Relaxed structures: Im-3m K(100) on Pbcn FeAl3Si2(001)

5 cells of K(100) on 4 of FeAl3Si2(001), with [012] along [100]; the film is strained by +1.4% and +1.4% in the plane and −1.4% along its normal. The learned potential PET-MAD placed the film on the substrate, for up to three pairs of terminations. DFT then relaxed up to 6 Å on each side of the interface, with the rest of the substrate held and the rest of the film rigid, and the same atoms of each slab alone.

The interface (Al72Fe24K25Si48), relaxed in r2SCAN+rVV10:
169
Lattice="12.0232 0 0 0 12.0275 0 0 0 38.4" pbc="T T F"
Al 5.116 2.238 6.926
Al 11.128 2.238 6.926
Al 3.898 5.245 6.931
Al 9.909 5.245 6.931
Al 5.116 8.252 6.926
Al 11.128 8.252 6.926
Al 3.898 11.259 6.931
Al 9.909 11.259 6.931
Si 2.075 1.048 7.196
Si 8.086 1.048 7.196
Si 0.932 4.057 7.203
Si 6.944 4.057 7.203
Si 2.075 7.061 7.196
Si 8.086 7.061 7.196
Si 0.932 10.071 7.203
Si 6.944 10.071 7.203
Fe 0.033 0.107 7.973
Fe 6.044 0.107 7.973
Fe 2.979 3.114 7.974
Fe 8.991 3.114 7.974
Fe 0.033 6.121 7.973
Fe 6.044 6.121 7.973
Fe 2.979 9.128 7.974
Fe 8.991 9.128 7.974
Si 4.014 1.059 8.861
Si 10.026 1.059 8.861
Si 5.004 4.059 8.859
Si 11.016 4.059 8.859
Si 4.014 7.072 8.861
Si 10.026 7.072 8.861
Si 5.004 10.073 8.859
Si 11.016 10.073 8.859
Al 0.799 2.217 9.051
Al 6.81 2.217 9.051
Al 2.209 5.23 9.054
Al 8.221 5.23 9.054
Al 0.799 8.231 9.051
Al 6.81 8.231 9.051
Al 2.209 11.244 9.054
Al 8.221 11.244 9.054
Al 3.003 2.993 10.295
Al 9.014 2.993 10.295
Al 0 5.995 10.296
Al 6.011 5.995 10.296
Al 3.003 9.007 10.295
Al 9.014 9.007 10.295
Al 0 12.009 10.296
Al 6.011 12.009 10.296
Al 3.848 0.801 11.572
Al 9.86 0.801 11.572
Al 5.169 3.808 11.572
Al 11.181 3.808 11.572
Al 3.848 6.815 11.572
Al 9.86 6.815 11.572
Al 5.169 9.822 11.572
Al 11.181 9.822 11.572
Si 0.983 1.973 11.74
Si 6.995 1.973 11.74
Si 2.023 4.98 11.74
Si 8.034 4.98 11.74
Si 0.983 7.987 11.74
Si 6.995 7.987 11.74
Si 2.023 10.994 11.74
Si 8.034 10.994 11.74
Fe 3.006 2.938 12.636
Fe 9.017 2.938 12.636
Fe 0 5.945 12.636
Fe 6.012 5.945 12.636
Fe 3.006 8.952 12.636
Fe 9.017 8.952 12.636
Fe 0 11.959 12.636
Fe 6.012 11.959 12.636
Si 5.029 1.973 13.532
Si 11.04 1.973 13.532
Si 3.989 4.98 13.532
Si 10.001 4.98 13.532
Si 5.029 7.987 13.532
Si 11.04 7.987 13.532
Si 3.989 10.994 13.532
Si 10.001 10.994 13.532
Al 2.163 0.801 13.7
Al 8.175 0.801 13.7
Al 0.843 3.808 13.7
Al 6.854 3.808 13.7
Al 2.163 6.815 13.7
Al 8.175 6.815 13.7
Al 0.843 9.822 13.7
Al 6.854 9.822 13.7
Al 5.993 0.004 14.977
Al 12.005 0.002 14.981
Al 3.022 3.011 14.979
Al 9.036 3.008 14.976
Al 5.995 6.018 14.983
Al 12.005 6.022 14.975
Al 3.028 9.025 14.976
Al 9.034 9.025 14.985
Al 5.171 2.213 16.284
Al 11.186 2.211 16.284
Al 3.851 5.213 16.29
Al 9.854 5.219 16.279
Al 5.178 8.221 16.291
Al 11.186 8.228 16.29
Al 3.841 11.234 16.285
Al 9.861 11.224 16.297
Si 1.99 1.064 16.442
Si 8.009 1.055 16.432
Si 1.007 4.065 16.427
Si 7.019 4.066 16.433
Si 2.001 7.071 16.423
Si 8.002 7.08 16.443
Si 1.018 10.087 16.437
Si 7.032 10.086 16.442
Fe 5.981 0.099 17.293
Fe 11.992 0.099 17.304
Fe 3.036 3.105 17.301
Fe 9.05 3.104 17.291
Fe 5.978 6.108 17.312
Fe 11.99 6.11 17.288
Fe 3.047 9.116 17.291
Fe 9.056 9.115 17.314
Si 3.909 1.056 18.217
Si 9.918 1.052 18.214
Si 5.103 4.061 18.237
Si 11.113 4.069 18.22
Si 3.913 7.066 18.226
Si 9.923 7.064 18.221
Si 5.117 10.077 18.21
Si 11.127 10.077 18.236
Al 0.919 2.25 18.421
Al 6.938 2.237 18.405
Al 2.077 5.242 18.398
Al 8.088 5.235 18.406
Al 0.942 8.244 18.401
Al 6.948 8.243 18.434
Al 2.08 11.254 18.432
Al 8.092 11.25 18.436
Al 5.807 0.105 19.765
Al 11.82 0.128 19.783
Al 3.192 3.098 19.784
Al 9.224 3.081 19.766
Al 5.796 6.11 19.821
Al 11.829 6.121 19.765
Al 3.237 9.122 19.763
Al 9.253 9.11 19.822
K 8.967 6.069 21.608
K 2.776 6.187 21.623
K 0.27 9.28 21.596
K 6.096 9.299 21.644
K 8.933 0.234 21.737
K 6.094 3.086 21.692
K 2.95 0.178 21.78
K 0.062 3.192 21.788
K 5.524 6.287 24.191
K 9.806 8.795 24.21
K 11.296 0.306 26.288
K 4.082 2.712 26.288
K 8.891 5.117 26.288
K 1.677 7.523 26.288
K 6.486 9.928 26.288
K 7.69 1.504 28.898
K 0.476 3.909 28.898
K 5.285 6.315 28.898
K 10.094 8.72 28.898
K 2.88 11.126 28.898
K 11.297 0.305 31.509
K 4.083 2.711 31.509
K 8.892 5.116 31.509
K 1.678 7.522 31.509
K 6.487 9.927 31.509

The strained slab of Im-3m K(100) alone (K25), relaxed in r2SCAN+rVV10:
25
Lattice="12.0232 0 0 0 12.0275 0 0 0 24" pbc="T T F"
K 11.448 0.271 6.798
K 4.252 2.684 6.79
K 9.074 5.064 6.8
K 1.86 7.454 6.791
K 6.66 9.878 6.804
K 7.844 1.468 9.43
K 0.64 3.859 9.44
K 5.449 6.263 9.432
K 10.264 8.684 9.426
K 3.023 11.089 9.415
K 11.446 0.26 11.989
K 4.232 2.666 11.989
K 9.041 5.071 11.989
K 1.827 7.477 11.989
K 6.636 9.882 11.989
K 7.84 1.458 14.599
K 0.626 3.863 14.599
K 5.435 6.269 14.599
K 10.245 8.674 14.599
K 3.031 11.08 14.599
K 11.447 0.259 17.21
K 4.233 2.664 17.21
K 9.042 5.07 17.21
K 1.829 7.475 17.21
K 6.638 9.881 17.21

The interface (Al72Fe24K25Si48), relaxed in r2SCAN+rVV10:
169
Lattice="12.0232 0 0 0 12.0275 0 0 0 38.4" pbc="T T F"
Al 2.734 3.013 6.575
Al 8.746 3.013 6.575
Al 2.734 9.027 6.575
Al 8.746 9.027 6.575
Al 5.151 2.199 7.795
Al 11.163 2.199 7.795
Al 3.941 5.255 7.815
Al 9.952 5.255 7.815
Al 5.151 8.213 7.795
Al 11.163 8.213 7.795
Al 3.941 11.269 7.815
Al 9.952 11.269 7.815
Si 2.029 1.007 8.066
Si 8.041 1.007 8.066
Si 0.917 4.112 8.116
Si 6.928 4.112 8.116
Si 2.029 7.021 8.066
Si 8.041 7.021 8.066
Si 0.917 10.126 8.116
Si 6.928 10.126 8.116
Fe 0.021 0.113 8.916
Fe 6.033 0.113 8.916
Fe 0.021 6.127 8.916
Fe 6.033 6.127 8.916
Fe 3.007 3.127 8.986
Fe 9.019 3.127 8.986
Fe 3.007 9.141 8.986
Fe 9.019 9.141 8.986
Si 4.006 1.086 9.775
Si 10.018 1.086 9.775
Si 5.004 4.065 9.796
Si 11.015 4.065 9.796
Si 4.006 7.1 9.775
Si 10.018 7.1 9.775
Si 5.004 10.079 9.796
Si 11.015 10.079 9.796
Al 0.827 2.229 9.962
Al 6.838 2.229 9.962
Al 2.227 5.239 10
Al 8.238 5.239 10
Al 0.827 8.243 9.962
Al 6.838 8.243 9.962
Al 2.227 11.253 10
Al 8.238 11.253 10
Al 0.003 6.006 11.243
Al 6.015 6.006 11.243
Al 0.003 12.02 11.243
Al 6.015 12.02 11.243
Al 2.987 2.997 11.274
Al 8.999 2.997 11.274
Al 2.987 9.011 11.274
Al 8.999 9.011 11.274
Al 3.848 0.801 12.537
Al 9.86 0.801 12.537
Al 5.169 3.808 12.537
Al 11.181 3.808 12.537
Al 3.848 6.815 12.537
Al 9.86 6.815 12.537
Al 5.169 9.822 12.537
Al 11.181 9.822 12.537
Si 0.983 1.973 12.705
Si 6.995 1.973 12.705
Si 2.023 4.98 12.705
Si 8.034 4.98 12.705
Si 0.983 7.987 12.705
Si 6.995 7.987 12.705
Si 2.023 10.994 12.705
Si 8.034 10.994 12.705
Fe 3.006 2.938 13.601
Fe 9.017 2.938 13.601
Fe 0 5.945 13.601
Fe 6.012 5.945 13.601
Fe 3.006 8.952 13.601
Fe 9.017 8.952 13.601
Fe 0 11.959 13.601
Fe 6.012 11.959 13.601
Si 5.029 1.973 14.498
Si 11.04 1.973 14.498
Si 3.989 4.98 14.498
Si 10.001 4.98 14.498
Si 5.029 7.987 14.498
Si 11.04 7.987 14.498
Si 3.989 10.994 14.498
Si 10.001 10.994 14.498
Al 2.163 0.801 14.666
Al 8.175 0.801 14.666
Al 0.843 3.808 14.666
Al 6.854 3.808 14.666
Al 2.163 6.815 14.666
Al 8.175 6.815 14.666
Al 0.843 9.822 14.666
Al 6.854 9.822 14.666
Al 3.027 2.995 15.933
Al 9.045 3.013 15.914
Al 3.045 9.03 15.923
Al 9.039 9.008 15.935
Al 6.014 6.021 15.967
Al 12.012 6.003 15.964
Al 0.007 12.013 15.963
Al 5.998 12.018 15.973
Al 11.22 2.216 17.184
Al 3.848 5.201 17.216
Al 9.802 5.254 17.207
Al 5.218 8.262 17.218
Al 9.842 11.22 17.209
Al 3.82 11.255 17.25
Al 5.155 2.204 17.258
Al 11.177 8.203 17.255
Si 2.016 1.069 17.445
Si 8.02 1.054 17.382
Si 1.027 4.066 17.425
Si 7.024 4.077 17.401
Si 1.995 7.094 17.395
Si 1.023 10.072 17.416
Si 8.019 7.09 17.454
Si 7.041 10.085 17.451
Fe 3.023 3.109 18.219
Fe 9.037 3.106 18.178
Fe 3.028 9.125 18.194
Fe 9.046 9.118 18.221
Fe 5.99 0.099 18.325
Fe 11.984 0.102 18.294
Fe 5.973 6.117 18.308
Fe 11.999 6.101 18.302
Si 9.953 1.095 19.042
Si 11.058 4.051 19.016
Si 3.939 7.118 19.041
Si 5.066 4.063 19.146
Si 5.06 10.093 19.127
Si 11.1 10.075 19.087
Si 3.964 1.097 19.22
Si 9.986 7.07 19.204
Al 6.95 2.212 19.303
Al 2.139 5.259 19.339
Al 0.903 2.196 19.409
Al 8.07 5.21 19.4
Al 0.918 8.186 19.394
Al 6.942 8.206 19.43
Al 2.057 11.241 19.389
Al 8.134 11.266 19.387
Al 9.244 3.052 20.693
Al 3.182 9.088 20.702
Al 9.302 9.079 20.729
Al 3.139 3.106 20.756
K 11.129 0.027 21.767
K 11.975 5.067 21.842
K 4.824 6.177 21.924
K 6.382 10.279 22.328
K 6.16 2.509 22.435
K 3.026 0.094 22.634
K 8.548 6.384 22.758
K 0.328 8.755 22.954
K 9.758 2.277 24.359
K 2.552 4.029 24.381
K 1.361 0.802 26.58
K 6.17 3.208 26.58
K 10.98 5.613 26.58
K 3.766 8.019 26.58
K 8.575 10.424 26.58
K 9.778 2 29.19
K 2.564 4.405 29.19
K 7.374 6.811 29.19
K 0.16 9.216 29.19
K 4.969 11.622 29.19
K 1.362 0.801 31.801
K 6.172 3.207 31.801
K 10.981 5.612 31.801
K 3.767 8.018 31.801
K 8.576 10.423 31.801

The interface (Al72Fe24K25Si48), relaxed in r2SCAN+rVV10:
169
Lattice="12.0232 0 0 0 12.0275 0 0 0 38.4" pbc="T T F"
Al 0.459 0.04 6.685
Al 6.471 0.04 6.685
Al 2.578 3.066 6.691
Al 8.59 3.066 6.691
Al 0.459 6.054 6.685
Al 6.471 6.054 6.685
Al 2.578 9.08 6.691
Al 8.59 9.08 6.691
Al 5.091 2.245 7.955
Al 11.103 2.245 7.955
Al 3.928 5.256 7.96
Al 9.94 5.256 7.96
Al 5.091 8.259 7.955
Al 11.103 8.259 7.955
Al 3.928 11.27 7.96
Al 9.94 11.27 7.96
Si 2.11 1.073 8.346
Si 8.122 1.073 8.346
Si 0.903 4.074 8.349
Si 6.914 4.074 8.349
Si 2.11 7.087 8.346
Si 8.122 7.087 8.346
Si 0.903 10.088 8.349
Si 6.914 10.088 8.349
Fe 0.028 0.127 9.131
Fe 6.039 0.127 9.131
Fe 2.986 3.136 9.138
Fe 8.997 3.136 9.138
Fe 0.028 6.141 9.131
Fe 6.039 6.141 9.131
Fe 2.986 9.15 9.138
Fe 8.997 9.15 9.138
Si 4.05 1.097 9.996
Si 10.061 1.097 9.996
Si 4.972 4.097 9.995
Si 10.984 4.097 9.995
Si 4.05 7.111 9.996
Si 10.061 7.111 9.996
Si 4.972 10.111 9.995
Si 10.984 10.111 9.995
Al 0.774 2.234 10.201
Al 6.786 2.234 10.201
Al 2.235 5.25 10.201
Al 8.246 5.25 10.201
Al 0.774 8.248 10.201
Al 6.786 8.248 10.201
Al 2.235 11.264 10.201
Al 8.246 11.264 10.201
Al 2.981 2.996 11.465
Al 8.993 2.996 11.465
Al 0.02 5.997 11.462
Al 6.032 5.997 11.462
Al 2.981 9.01 11.465
Al 8.993 9.01 11.465
Al 0.02 12.011 11.462
Al 6.032 12.011 11.462
Al 3.848 0.801 12.74
Al 9.86 0.801 12.74
Al 5.169 3.808 12.74
Al 11.181 3.808 12.74
Al 3.848 6.815 12.74
Al 9.86 6.815 12.74
Al 5.169 9.822 12.74
Al 11.181 9.822 12.74
Si 0.983 1.973 12.908
Si 6.995 1.973 12.908
Si 2.023 4.98 12.908
Si 8.034 4.98 12.908
Si 0.983 7.987 12.908
Si 6.995 7.987 12.908
Si 2.023 10.994 12.908
Si 8.034 10.994 12.908
Fe 3.006 2.938 13.804
Fe 9.017 2.938 13.804
Fe 0 5.945 13.804
Fe 6.012 5.945 13.804
Fe 3.006 8.952 13.804
Fe 9.017 8.952 13.804
Fe 0 11.959 13.804
Fe 6.012 11.959 13.804
Si 5.029 1.973 14.7
Si 11.04 1.973 14.7
Si 3.989 4.98 14.7
Si 10.001 4.98 14.7
Si 5.029 7.987 14.7
Si 11.04 7.987 14.7
Si 3.989 10.994 14.7
Si 10.001 10.994 14.7
Al 2.17 0.79 14.87
Al 8.177 0.79 14.869
Al 0.837 3.798 14.87
Al 6.85 3.798 14.87
Al 2.168 6.805 14.87
Al 8.178 6.802 14.868
Al 0.838 9.811 14.87
Al 6.85 9.811 14.869
Al 3.011 2.985 16.146
Al 9.027 2.979 16.143
Al 6.003 5.993 16.145
Al 12.014 5.992 16.146
Al 3.016 9.001 16.146
Al 9.021 8.988 16.145
Al 6.002 12 16.145
Al 12.015 12.005 16.144
Al 5.214 2.22 17.366
Al 11.233 2.23 17.371
Al 3.806 5.232 17.374
Al 9.815 5.222 17.372
Al 5.217 8.241 17.373
Al 11.221 8.241 17.374
Al 3.811 11.245 17.381
Al 9.814 11.228 17.365
Si 1.989 1.071 17.616
Si 7.998 1.064 17.603
Si 1.018 4.078 17.62
Si 7.038 4.084 17.609
Si 1.989 7.085 17.614
Si 7.997 7.077 17.615
Si 1.017 10.093 17.617
Si 7.03 10.09 17.616
Fe 5.986 0.113 18.472
Fe 11.998 0.11 18.47
Fe 3.033 3.121 18.472
Fe 9.048 3.111 18.466
Fe 5.987 6.123 18.471
Fe 11.998 6.125 18.472
Fe 3.033 9.134 18.473
Fe 9.044 9.127 18.471
Si 9.962 1.039 19.18
Si 3.944 1.077 19.216
Si 5.071 4.058 19.201
Si 11.079 4.071 19.219
Si 3.95 7.086 19.208
Si 9.957 7.061 19.202
Si 5.072 10.08 19.225
Si 11.079 10.096 19.222
Al 6.898 2.247 19.529
Al 2.134 5.245 19.55
Al 0.868 8.25 19.538
Al 2.131 11.259 19.549
Al 0.878 2.23 19.557
Al 8.145 5.227 19.568
Al 6.896 8.248 19.553
Al 8.132 11.252 19.556
K 5.637 5.772 21.941
K 9.364 2.501 21.959
K 9.384 8.779 21.967
K 5.645 11.978 21.972
K 11.84 5.75 22.082
K 3.121 8.723 22.066
K 3.147 2.799 22.167
K 11.916 11.735 22.178
K 8.471 4.87 24.775
K 6.346 9.268 24.763
K 7.403 1.017 26.538
K 0.189 3.422 26.538
K 4.999 5.828 26.538
K 9.808 8.233 26.538
K 2.594 10.639 26.538
K 3.797 2.214 29.148
K 8.607 4.62 29.148
K 1.393 7.025 29.148
K 6.202 9.431 29.148
K 11.011 11.836 29.148
K 7.405 1.016 31.759
K 0.191 3.421 31.759
K 5 5.827 31.759
K 9.809 8.232 31.759
K 2.595 10.638 31.759
